Relaxed crystal structures

CaSb3 (P-1), relaxed in r2SCAN:
{"group": "P-1", "cell": {"a": 6.393, "b": 6.449, "c": 6.464, "alpha": 81.76, "beta": 70.34, "gamma": 77.09}, "sites": [["Ca", "2i", 0.1635, 0.1977, 0.0904], ["Sb", "2i", 0.26, 0.0803, 0.5646], ["Sb", "2i", 0.2657, 0.5253, 0.5285], ["Sb", "2i", 0.3065, 0.664, 0.0799]]}

Au4Pb3 (Cmcm), relaxed in r2SCAN:
{"group": "Cmcm", "cell": {"a": 4.006, "b": 11.093, "c": 14.84}, "sites": [["Au", "4a", 0, 0, 0], ["Au", "4c", 0, 0.2289, 0.25], ["Au", "8f", 0, 0.3951, 0.1028], ["Pb", "4c", 0, 0.9651, 0.25], ["Pb", "8f", 0, 0.3151, 0.6002]]}

PtTe5 (P21/m), relaxed in r2SCAN:
{"group": "P2_1/m", "cell": {"a": 5.199, "b": 8.266, "c": 8.519, "beta": 91.48}, "sites": [["Pt", "2a", 0, 0, 0], ["Te", "2e", 0.0447, 0.25, 0.4603], ["Te", "4f", 0.2559, -0.007, 0.282], ["Te", "2e", 0.2826, 0.25, 0.8897], ["Te", "2e", 0.7073, 0.25, 0.1092]]}
